Relaxed structures from a DFT study of an N vacancy near the interface of SiO2 on Si3N4

They can include metastable forms and reference structures, such as a clean host or a free molecule. Learned potentials proposed many of the starting structures, and made any amorphous part.

A periodic cell (H11N80O75Si97, charge -3), relaxed in r2SCAN:
263
Lattice="11.3 0 0 0 11.3 0 0.0291 0.0511 25.4063" pbc="T T T"
O 6.309 10.082 0.098
Si 6.884 8.566 0.222
N 1.78 6.428 0.321
Si 3.229 9.663 0.299
O 10.529 10.546 0.299
O 9.016 5.883 0.359
N 10.718 7.831 0.415
Si 9.656 2.215 0.674
O 5.022 5.866 0.751
N 4.203 8.295 0.783
O 11.113 2.914 0.882
N 1.694 9.209 0.883
Si 1.18 1.981 1.03
Si 6.158 4.754 1.076
N 3.799 11.076 1.056
N 8.338 3.068 1.284
Si 3.497 3.813 1.327
Si 5.536 10.861 1.255
Si 10.019 6.59 1.43
N 6.303 0.994 1.556
O 2.578 2.511 1.634
N 5.115 3.464 1.672
N 9.286 0.823 1.789
N 6.657 7.894 1.792
Si 10.653 11.085 1.871
N 11.21 5.478 2.001
Si 1.534 6.101 1.962
Si 7.799 1.555 2.054
N 0.698 0.847 2.177
N 2.733 4.962 2.313
N 7.132 5.244 2.429
Si 5.057 8.337 2.351
Si 1.34 9.121 2.604
Si 5.532 2.103 2.682
Si 8.057 3.852 2.809
N 11.014 9.724 2.835
N 5.243 9.976 2.751
N 9.173 7.09 2.911
Si 3.787 10.924 2.858
Si 7.421 6.895 2.975
H 10.289 9.032 2.992
N 1.533 7.472 3.093
N 7.089 2.493 3.381
N 4.356 1.138 3.528
Si 10.999 4.609 3.485
H 3.697 6.772 3.46
N 2.417 10.121 3.519
N 0.902 3.413 3.709
N 4.435 7.429 3.667
Si 0.719 1.685 3.801
N 9.491 3.852 3.757
Si 2.444 4.224 3.838
H 9.754 1.918 4.119
N 10.469 1.263 4.402
N 11.2 5.991 4.642
Si 9.703 6.74 4.583
N 6.849 7.395 4.57
N 3.654 3.446 4.655
N 1.984 1.122 4.816
Si 1.446 6.823 4.782
Si 3.564 1.816 4.931
N 2.467 5.528 4.862
Si 1.923 10.71 5.115
N 8.484 5.59 5.166
Si 5.26 7.192 5.175
H 7.375 2.494 5.268
Si 9.032 4.03 5.49
N 0.343 10.44 5.669
Si 10.287 0.345 5.787
N 9.287 7.842 5.85
Si 7.806 6.897 5.945
N 8.05 2.737 5.995
N 4.943 5.677 5.986
Si 3.476 4.723 6.1
N 1.901 7.712 6.202
H 10.981 4.879 6.327
N 3.112 10.192 6.268
N 8.905 10.748 6.283
N 4.189 1.559 6.508
H 5.564 10.685 6.549
N 10.257 4.233 6.616
N 5.086 8.295 6.55
Si 3.383 8.555 6.806
Si 9.29 9.155 6.917
Si 4.302 11.229 7.042
N 10.776 0.91 7.289
N 2.27 5.203 7.446
Si 5.817 5.33 7.449
N 7.035 6.625 7.428
Si 0.379 10.685 7.382
Si 4.371 3.036 7.483
Si 7.433 2.544 7.617
N 6.079 3.61 7.678
N 7.692 9.223 7.749
Si 1.866 6.808 7.761
Si 7.936 10.972 7.782
Si 6.334 8.194 7.898
N 10.777 9.333 7.949
N 6.771 0.959 8.011
N 1.639 0.236 8.174
Si 10.309 3.803 8.239
N 0.645 3.179 8.304
N 3.182 7.758 8.341
Si 0.548 1.525 8.438
N 8.95 2.766 8.507
Si 2.044 4.058 8.696
N 4.206 11.07 8.774
N 3.367 3.018 8.916
N 4.931 5.631 8.874
N 0.618 7.012 8.957
N 8.915 11.197 9.162
Si 0.261 8.656 9.307
Si 5.64 0.585 9.442
N 10.251 4.914 9.541
Si 4.304 7.091 9.485
N 5.619 8.233 9.519
Si 2.592 11.068 9.511
Si 9.396 1.506 9.586
H 5.207 4.975 9.595
N 1.693 9.613 9.913
N 11.068 1.314 9.974
H 9.406 4.864 10.091
N 1.728 4.848 10.21
Si 0.281 5.775 10.182
N 6.516 10.687 10.328
N 5.231 1.796 10.431
Si 3.683 2.313 10.512
N 2.355 1.07 10.736
Si 8.108 11.175 10.669
N 10.878 8.716 10.874
Si 5.838 9.256 10.935
N 8.424 1.599 10.957
H 8.763 7.085 11.022
N 3.808 6.601 11.07
Si 0.629 0.954 11.391
Si 2.921 5.082 11.414
Si 1.118 9.287 11.49
Si 9.959 7.561 11.735
N 3.628 3.559 11.77
N 11.158 6.278 11.809
N 4.399 9.337 11.941
O 6.984 8.898 12.077
N 8.846 10.765 12.19
Si 3.719 7.791 12.334
N 0.792 10.743 12.287
Si 9.058 1.223 12.474
N 1.962 8.104 12.489
N 10.747 1.738 12.586
O 2.209 5.48 12.832
O 5.607 4.794 12.949
Si 1.107 6.648 12.943
Si 7.513 10.149 13.077
Si 4.596 3.51 13.222
N 9.64 8.117 13.311
Si 4.434 10.576 13.406
O 5.518 2.244 13.471
O 8.003 1.626 13.631
H 10.263 8.874 13.574
Si 6.399 0.875 13.706
N 4.602 7.131 13.759
Si 5.947 6.04 13.904
O 7.409 6.803 13.901
Si 1.293 10.668 13.901
O 2.873 10.74 13.933
Si 0.039 1.986 14.132
O 1.257 3.04 14.142
O 0.756 6.788 14.543
Si 8.423 7.961 14.483
O 3.667 3.681 14.642
O 0.621 0.582 14.7
O 0.744 9.381 14.725
N 7.696 9.488 14.703
N 4.959 9.632 14.873
Si 4.456 8.07 15.194
O 10.284 2.443 15.27
O 6.109 5.273 15.343
O 6.386 0.521 15.357
Si 2.285 3.241 15.378
Si 1.31 8.04 15.42
O 2.903 7.996 15.63
Si 6.374 10.218 15.603
O 9.159 7.698 15.92
O 2.417 1.803 16.199
O 1.494 4.279 16.449
O 5.403 7.457 16.416
Si 6.203 6.071 16.725
Si 10.253 2.021 16.821
O 10.391 5.669 16.866
O 0.795 8.082 16.962
O 8.761 1.537 17.152
Si 9.243 6.758 17.213
O 6.285 9.985 17.242
Si 1.67 0.837 17.308
O 0.062 0.934 17.258
Si 0.197 4.617 17.411
O 7.705 6.214 17.358
O 1.931 10.505 17.43
O 10.619 3.301 17.725
O 5.41 5.152 17.768
Si 1.211 9.183 18.082
O 4.682 2.77 18.327
Si 7.976 1.797 18.522
O 7.282 3.266 18.536
O 9.648 7.473 18.644
Si 5.872 10.767 18.584
O 4.393 0.124 18.698
O 2.261 1.503 18.681
Si 5.793 3.9 18.687
O 11.1 9.667 18.736
O 6.821 0.739 18.758
O 0.637 5.151 18.873
Si 3.828 1.602 19.061
O 2.107 8.383 19.212
Si 9.973 8.805 19.517
O 9.047 1.502 19.7
O 8.568 9.565 19.754
O 6.04 9.841 19.923
O 5.744 4.557 20.164
O 3.85 6.524 20.198
Si 0.754 4.954 20.468
Si 2.522 7.436 20.476
O 3.921 2.066 20.614
O 1.845 3.774 20.675
Si 7.378 9.818 20.838
O 1.338 6.405 20.951
O 10.59 8.697 21.035
Si 4.85 5.56 21.06
Si 8.981 0.966 21.221
O 10.669 4.513 21.258
Si 3.136 3.195 21.459
O 7.685 11.293 21.497
O 10.256 11.331 21.57
O 2.908 8.409 21.726
O 3.992 4.492 21.938
O 8.974 2.376 22.03
O 5.817 6.474 21.955
O 7.277 8.666 21.979
Si 10.842 9.918 22.106
O 1.126 10.212 22.326
Si 10.065 3.52 22.439
O 2.667 2.408 22.766
Si 6.829 7.355 22.853
O 11.306 2.635 22.955
Si 2.189 9.161 22.954
O 8.118 6.448 23.254
O 10.137 9.438 23.472
Si 1.425 2.889 23.653
O 9.371 4.308 23.676
O 1.461 4.571 23.71
O 1.262 8.116 23.781
O 3.674 6.496 23.977
O 3.22 9.781 24.047
Si 8.361 5.334 24.432
N 6.121 7.732 24.36
Si 2.532 5.462 24.569
H 9.54 1.796 24.703
O 1.524 1.825 24.869
O 6.953 4.724 24.999
Si 4.715 7.108 25.104
Si 9.973 9.232 25.069
O 3.348 4.2 25.172
O 8.448 8.848 25.296
Si 1.074 7.953 25.381

A periodic cell (H11N80O75Si97, charge -2, net moment 1 μB), relaxed in r2SCAN:
263
Lattice="11.3 0 0 0 11.3 0 0.0291 0.0511 25.4063" pbc="T T T"
O 6.323 10.12 0.114
Si 6.89 8.599 0.233
N 1.807 6.455 0.335
Si 3.236 9.707 0.304
O 10.527 10.569 0.314
O 9.024 5.896 0.362
N 10.735 7.848 0.418
Si 9.665 2.24 0.688
O 5.019 5.903 0.776
N 4.21 8.341 0.797
O 11.12 2.938 0.911
N 1.699 9.244 0.877
Si 1.185 2.001 1.051
Si 6.154 4.786 1.089
N 3.807 11.123 1.067
N 8.342 3.093 1.287
Si 3.503 3.827 1.333
Si 5.541 10.897 1.266
Si 10.034 6.604 1.42
N 6.305 1.027 1.585
O 2.588 2.525 1.65
N 5.118 3.497 1.706
N 9.293 0.853 1.813
N 6.658 7.936 1.809
Si 10.655 11.11 1.884
N 11.228 5.495 1.999
Si 1.551 6.122 1.969
Si 7.807 1.586 2.068
N 0.705 0.869 2.202
N 2.744 4.968 2.332
N 7.14 5.274 2.43
Si 5.061 8.386 2.366
Si 1.342 9.157 2.591
Si 5.545 2.136 2.71
Si 8.069 3.884 2.808
N 11.017 9.747 2.844
N 5.244 10.027 2.771
N 9.184 7.109 2.899
Si 3.791 10.986 2.872
Si 7.428 6.921 2.969
H 10.297 9.044 2.973
N 1.53 7.508 3.088
N 7.103 2.531 3.396
Si 11.018 4.614 3.472
H 3.683 6.836 3.481
N 2.417 10.163 3.501
N 4.355 1.209 3.589
N 0.921 3.426 3.731
N 9.519 3.853 3.742
N 4.441 7.471 3.682
Si 0.745 1.698 3.828
Si 2.444 4.248 3.862
H 9.772 1.907 4.137
N 10.5 1.277 4.439
N 11.206 5.993 4.638
Si 9.704 6.728 4.551
N 6.862 7.413 4.575
N 3.577 3.487 4.836
N 2.49 5.605 4.823
Si 1.429 6.866 4.763
N 2.005 1.136 4.863
Si 3.58 1.843 5.05
N 8.464 5.576 5.109
Si 1.932 10.715 5.099
H 7.459 2.434 5.232
Si 5.277 7.212 5.173
Si 9.047 4.036 5.47
N 0.366 10.429 5.671
Si 10.324 0.33 5.801
N 9.31 7.798 5.848
Si 7.82 6.876 5.931
N 8.126 2.693 5.964
N 4.944 5.684 5.996
Si 3.443 4.82 6.068
N 1.885 7.725 6.207
N 3.124 10.156 6.217
H 5.61 10.703 6.293
N 8.963 10.694 6.28
H 10.873 5.022 6.396
N 4.224 1.545 6.616
N 5.102 8.296 6.564
N 10.184 4.329 6.662
Si 3.39 8.541 6.8
Si 9.341 9.101 6.91
Si 4.366 11.151 6.916
N 10.781 0.864 7.332
N 2.257 5.2 7.396
Si 5.841 5.291 7.425
N 7.049 6.598 7.412
Si 0.409 10.662 7.385
Si 7.513 2.499 7.571
N 6.17 3.596 7.637
Si 1.849 6.81 7.744
N 7.738 9.186 7.764
Si 8.038 10.92 7.766
N 6.854 0.872 7.89
Si 4.606 2.749 7.933
Si 6.363 8.17 7.883
N 10.804 9.308 7.947
N 1.674 0.218 8.159
N 0.584 3.169 8.263
Si 10.268 3.801 8.251
N 3.192 7.716 8.326
Si 0.566 1.505 8.466
N 8.975 2.703 8.519
Si 1.935 4.094 8.642
N 4.304 10.844 8.628
N 3.21 3.089 8.882
N 4.963 5.592 8.859
N 0.595 6.985 8.939
Si 5.681 0.471 9.194
N 8.908 11.173 9.227
Si 0.279 8.638 9.31
Si 2.682 10.964 9.423
Si 4.322 7.052 9.453
N 5.637 8.21 9.511
Si 9.458 1.479 9.643
N 5.145 1.981 9.583
N 10.198 4.913 9.562
H 5.317 5.012 9.613
N 1.732 9.555 9.885
N 11.137 1.319 10.031
H 9.416 4.753 10.181
N 1.678 4.857 10.178
Si 0.232 5.776 10.185
Si 3.626 2.282 10.357
N 6.405 10.789 10.4
N 2.625 0.901 10.637
Si 8.042 11.227 10.692
N 10.894 8.732 10.878
Si 5.806 9.254 10.888
N 8.393 1.625 10.969
N 3.83 6.538 11.033
H 8.76 7.13 11.015
Si 2.906 5.032 11.344
Si 0.763 1.115 11.506
Si 1.14 9.314 11.477
N 3.667 3.497 11.661
Si 9.956 7.592 11.735
N 11.132 6.287 11.816
N 4.38 9.263 11.931
O 6.938 8.898 12.042
N 8.707 10.812 12.243
Si 3.706 7.692 12.307
N 0.844 10.768 12.278
Si 8.976 1.264 12.52
N 1.983 8.07 12.456
N 10.576 1.745 12.683
O 2.211 5.441 12.776
Si 1.112 6.627 12.919
O 5.619 4.647 12.981
Si 7.445 10.084 13.087
Si 4.513 3.431 13.183
O 5.294 2.024 13.327
N 9.585 8.173 13.303
Si 4.423 10.365 13.363
H 10.195 8.943 13.566
O 7.859 1.676 13.652
N 4.617 7.035 13.726
Si 6.394 0.906 13.778
O 2.986 10.966 13.82
Si 5.962 5.936 13.895
O 7.404 6.752 13.867
Si 1.388 10.751 13.869
Si 11.283 1.996 14.152
O 1.163 3.102 14.202
O 0.749 6.811 14.51
Si 8.382 7.931 14.481
O 3.623 3.619 14.598
O 0.657 0.609 14.696
O 0.99 9.419 14.704
N 7.581 9.45 14.704
N 4.866 9.54 14.86
Si 4.454 7.937 15.183
O 10.24 2.415 15.32
O 6.151 5.196 15.34
O 6.25 0.479 15.371
Si 2.238 3.237 15.397
Si 1.356 8.025 15.413
Si 6.261 10.161 15.629
O 2.932 7.802 15.679
O 9.113 7.691 15.916
O 2.4 1.809 16.221
O 5.481 7.406 16.363
O 1.519 4.297 16.49
Si 6.246 6.007 16.721
Si 10.24 2.025 16.869
O 10.421 5.688 16.856
O 0.783 8.123 16.928
O 8.742 1.545 17.184
Si 9.256 6.752 17.216
Si 1.653 0.846 17.337
O 0.046 0.93 17.289
O 6.162 9.957 17.252
Si 0.207 4.629 17.438
O 7.738 6.153 17.358
O 1.933 10.517 17.443
O 10.624 3.316 17.753
O 5.413 5.133 17.761
Si 1.198 9.195 18.081
O 4.659 2.767 18.344
Si 7.95 1.785 18.552
O 7.251 3.249 18.575
O 9.641 7.487 18.635
Si 5.823 10.756 18.619
O 6.806 0.704 18.733
O 2.237 1.518 18.708
Si 5.768 3.894 18.714
O 11.085 9.674 18.729
O 4.359 0.129 18.752
O 0.625 5.178 18.897
Si 3.8 1.615 19.097
O 2.087 8.381 19.204
Si 9.964 8.817 19.523
O 9.022 1.496 19.722
O 8.553 9.568 19.757
O 6.025 9.829 19.944
O 5.717 4.576 20.176
O 3.838 6.542 20.206
Si 0.744 4.976 20.494
Si 2.51 7.455 20.485
O 3.909 2.092 20.641
O 1.837 3.796 20.695
Si 7.371 9.822 20.852
O 1.33 6.428 20.974
O 10.586 8.712 21.037
Si 4.835 5.585 21.079
Si 8.969 0.971 21.247
O 10.659 4.529 21.276
Si 3.125 3.222 21.487
O 7.67 11.298 21.508
O 10.245 11.338 21.586
O 2.908 8.441 21.72
O 8.969 2.384 22.048
O 3.979 4.52 21.962
O 5.808 6.497 21.967
O 7.284 8.675 21.994
Si 10.841 9.928 22.115
O 1.124 10.231 22.332
Si 10.057 3.531 22.455
O 2.662 2.429 22.79
Si 6.825 7.369 22.869
O 11.302 2.654 22.974
Si 2.197 9.188 22.957
O 8.111 6.457 23.265
O 10.144 9.446 23.484
Si 1.419 2.909 23.675
O 9.36 4.314 23.692
O 1.462 4.591 23.736
O 1.282 8.132 23.784
O 3.687 6.521 23.99
O 3.227 9.816 24.051
Si 8.355 5.347 24.442
N 6.125 7.76 24.376
Si 2.548 5.482 24.578
H 9.562 1.81 24.721
O 1.52 1.844 24.89
O 6.943 4.748 25.013
Si 4.717 7.143 25.123
Si 9.981 9.251 25.081
O 3.366 4.22 25.182
O 8.458 8.864 25.317
Si 1.091 7.974 25.382

A periodic cell (H11N80O75Si97, charge +2, net moment 1 μB), relaxed in r2SCAN:
263
Lattice="11.3 0 0 0 11.3 0 0.0291 0.0511 25.4063" pbc="T T T"
O 6.305 10.147 0.133
Si 6.876 8.629 0.23
N 1.8 6.474 0.323
Si 3.213 9.74 0.295
O 10.507 10.594 0.312
O 8.994 5.898 0.384
N 10.723 7.874 0.425
Si 9.648 2.249 0.664
O 4.987 5.943 0.8
N 4.19 8.374 0.809
O 11.086 2.96 0.941
N 1.675 9.275 0.867
Si 1.157 2.025 1.059
Si 6.109 4.811 1.069
N 3.773 11.153 1.087
N 8.304 3.084 1.246
Si 3.479 3.834 1.318
Si 5.504 10.915 1.269
Si 10.024 6.621 1.393
N 6.257 1.044 1.602
O 2.552 2.552 1.691
N 5.088 3.523 1.726
N 9.273 0.872 1.845
N 6.641 7.976 1.834
Si 1.549 6.148 1.944
Si 10.632 11.122 1.866
Si 7.77 1.587 2.04
N 11.222 5.529 1.995
N 0.666 0.9 2.23
N 2.731 4.978 2.332
N 7.113 5.279 2.421
Si 5.035 8.422 2.362
Si 1.313 9.203 2.562
Si 5.52 2.163 2.715
Si 8.038 3.881 2.739
N 5.208 10.059 2.799
Si 7.41 6.917 2.92
N 9.159 7.089 2.923
H 10.277 9.054 2.908
N 10.986 9.778 2.858
Si 3.761 11.026 2.88
N 1.497 7.556 3.062
N 7.092 2.547 3.389
Si 10.99 4.646 3.437
H 3.699 6.835 3.458
N 2.383 10.196 3.511
N 4.31 1.273 3.635
N 9.475 3.905 3.701
N 4.443 7.478 3.692
H 9.694 1.52 3.831
Si 0.703 1.725 3.829
N 0.877 3.458 3.754
Si 2.394 4.261 3.842
N 10.452 1.359 4.477
Si 9.704 6.771 4.55
N 6.88 7.246 4.604
N 2.444 5.689 4.728
N 11.189 6.02 4.653
Si 1.379 6.945 4.705
N 1.947 1.165 4.911
N 3.437 3.536 4.993
Si 3.524 1.873 5.098
Si 1.893 10.734 5.088
H 7.393 2.405 5.191
Si 5.262 7.174 5.165
N 8.553 5.54 5.293
Si 9.043 3.903 5.391
N 0.328 10.423 5.677
Si 10.284 0.329 5.77
N 9.28 7.811 5.87
N 8.034 2.671 5.953
Si 3.316 4.994 5.958
N 4.878 5.665 6.046
Si 7.825 6.865 5.998
N 1.872 7.733 6.195
N 3.085 10.173 6.235
H 10.907 4.929 6.259
N 8.914 10.711 6.271
H 5.565 10.682 6.444
N 5.094 8.282 6.535
N 10.194 4.279 6.594
N 4.184 1.552 6.681
Si 3.375 8.552 6.77
Si 9.307 9.127 6.912
Si 4.291 11.155 6.976
N 10.735 0.889 7.3
N 2.278 5.206 7.364
N 7.012 6.576 7.447
Si 0.37 10.678 7.373
Si 5.792 5.29 7.465
Si 7.443 2.504 7.556
N 6.056 3.566 7.662
Si 1.844 6.835 7.724
Si 7.972 10.928 7.743
N 7.703 9.191 7.761
N 6.783 0.888 7.948
Si 6.334 8.169 7.865
N 10.763 9.335 7.963
N 1.634 0.253 8.15
Si 4.655 2.573 8.08
N 0.553 3.216 8.241
Si 10.225 3.843 8.243
N 3.185 7.73 8.311
Si 0.526 1.537 8.394
N 8.914 2.759 8.495
Si 1.948 4.109 8.616
N 4.217 10.871 8.712
N 3.229 3.1 8.856
N 4.901 5.577 8.878
N 0.596 6.995 8.933
N 8.865 11.2 9.191
Si 5.64 0.413 9.273
Si 0.253 8.648 9.296
Si 4.304 7.068 9.448
Si 2.593 11.006 9.44
N 5.628 8.205 9.476
Si 9.401 1.503 9.578
N 10.192 4.94 9.557
H 5.276 5.029 9.646
N 5.074 1.908 9.713
N 1.696 9.58 9.871
N 11.085 1.335 9.961
H 9.371 4.85 10.139
N 1.697 4.867 10.155
Si 0.25 5.782 10.18
Si 3.537 2.335 10.407
N 6.426 10.749 10.425
N 2.399 1.025 10.679
Si 8.034 11.242 10.675
N 10.894 8.719 10.891
Si 5.919 9.176 10.869
N 8.426 1.63 10.967
N 3.858 6.557 11.039
H 8.8 7.042 10.97
Si 2.921 5.075 11.343
Si 0.627 0.913 11.379
Si 1.177 9.261 11.471
N 3.627 3.522 11.681
Si 9.981 7.525 11.683
N 11.169 6.282 11.842
O 7.182 8.709 11.836
N 4.573 9.232 11.966
N 8.735 10.812 12.199
Si 3.799 7.7 12.331
N 0.91 10.72 12.271
N 2.056 8.07 12.406
Si 9.045 1.238 12.49
N 10.744 1.66 12.597
O 2.232 5.453 12.781
Si 1.172 6.66 12.932
Si 8.078 9.5 12.948
O 5.595 4.675 12.959
Si 4.473 3.495 13.22
N 9.418 8.253 13.238
Si 4.688 10.377 13.343
O 5.274 2.116 13.399
O 3.229 11.09 13.547
O 7.854 1.561 13.563
H 10.2 8.782 13.642
N 4.671 7.052 13.743
Si 6.324 0.971 13.79
Si 1.659 10.772 13.807
O 7.443 6.647 13.938
Si 5.949 5.894 13.951
Si 0.077 1.937 14.144
O 1.151 3.132 14.225
O 0.762 6.94 14.484
O 0.89 0.616 14.601
O 3.593 3.692 14.602
Si 8.338 7.805 14.64
N 7.613 9.381 14.613
O 1.369 9.46 14.681
N 4.915 9.56 14.869
O 10.192 2.175 15.195
Si 4.527 7.945 15.218
O 6.39 0.468 15.341
Si 2.242 3.272 15.439
O 6.101 5.138 15.378
Si 1.489 8.056 15.456
Si 6.335 10.161 15.618
O 3.033 7.698 15.749
O 9.224 7.693 15.947
O 2.418 1.841 16.231
O 5.633 7.423 16.318
O 1.569 4.356 16.491
Si 10.233 1.957 16.801
O 10.504 5.719 16.846
Si 6.291 5.977 16.75
O 0.815 8.197 16.9
O 0.076 0.902 17.216
O 8.738 1.537 17.166
O 6.244 9.976 17.226
O 7.816 6.12 17.291
Si 9.332 6.73 17.274
Si 1.683 0.859 17.363
Si 0.243 4.622 17.439
O 1.972 10.535 17.47
O 10.639 3.303 17.564
O 5.452 5.183 17.828
Si 1.223 9.223 18.115
O 4.671 2.799 18.355
Si 7.969 1.807 18.554
O 7.272 3.273 18.563
Si 5.852 10.776 18.607
O 4.385 0.154 18.699
O 6.825 0.726 18.722
O 2.253 1.547 18.718
O 9.679 7.476 18.67
O 11.093 9.68 18.73
Si 5.788 3.907 18.759
O 0.594 5.096 18.924
Si 3.825 1.631 19.107
O 2.099 8.367 19.2
Si 9.984 8.827 19.553
O 9.049 1.521 19.712
O 8.56 9.551 19.759
O 6.037 9.832 19.914
O 5.735 4.566 20.223
O 3.843 6.53 20.229
Si 0.744 4.955 20.529
Si 2.516 7.445 20.494
O 3.927 2.085 20.654
O 1.84 3.782 20.73
Si 7.372 9.829 20.846
O 1.324 6.422 20.961
Si 4.835 5.576 21.113
O 10.615 8.732 21.054
Si 8.966 0.988 21.239
O 10.654 4.532 21.309
Si 3.136 3.207 21.51
O 7.669 11.311 21.481
O 10.244 0.06 21.583
O 2.896 8.45 21.718
O 3.979 4.511 21.995
O 5.799 6.499 22.001
O 7.267 8.694 21.999
O 8.949 2.394 22.051
Si 10.846 9.961 22.122
O 1.124 10.269 22.353
Si 10.037 3.532 22.471
O 2.656 2.412 22.809
Si 6.818 7.389 22.872
Si 2.194 9.212 22.947
O 11.274 2.651 23.008
O 8.108 6.487 23.287
O 10.127 9.47 23.484
Si 1.405 2.907 23.67
O 9.334 4.308 23.721
O 1.451 4.592 23.738
O 1.271 8.154 23.776
O 3.678 6.543 23.99
O 3.224 9.829 24.054
Si 8.333 5.358 24.438
N 6.117 7.782 24.392
Si 2.54 5.493 24.553
H 9.57 1.769 24.718
O 1.505 1.863 24.914
O 6.911 4.776 25.018
Si 4.698 7.173 25.119
Si 9.962 9.273 25.068
O 3.362 4.237 25.178
Si 1.078 7.995 25.364
O 8.45 8.889 25.361
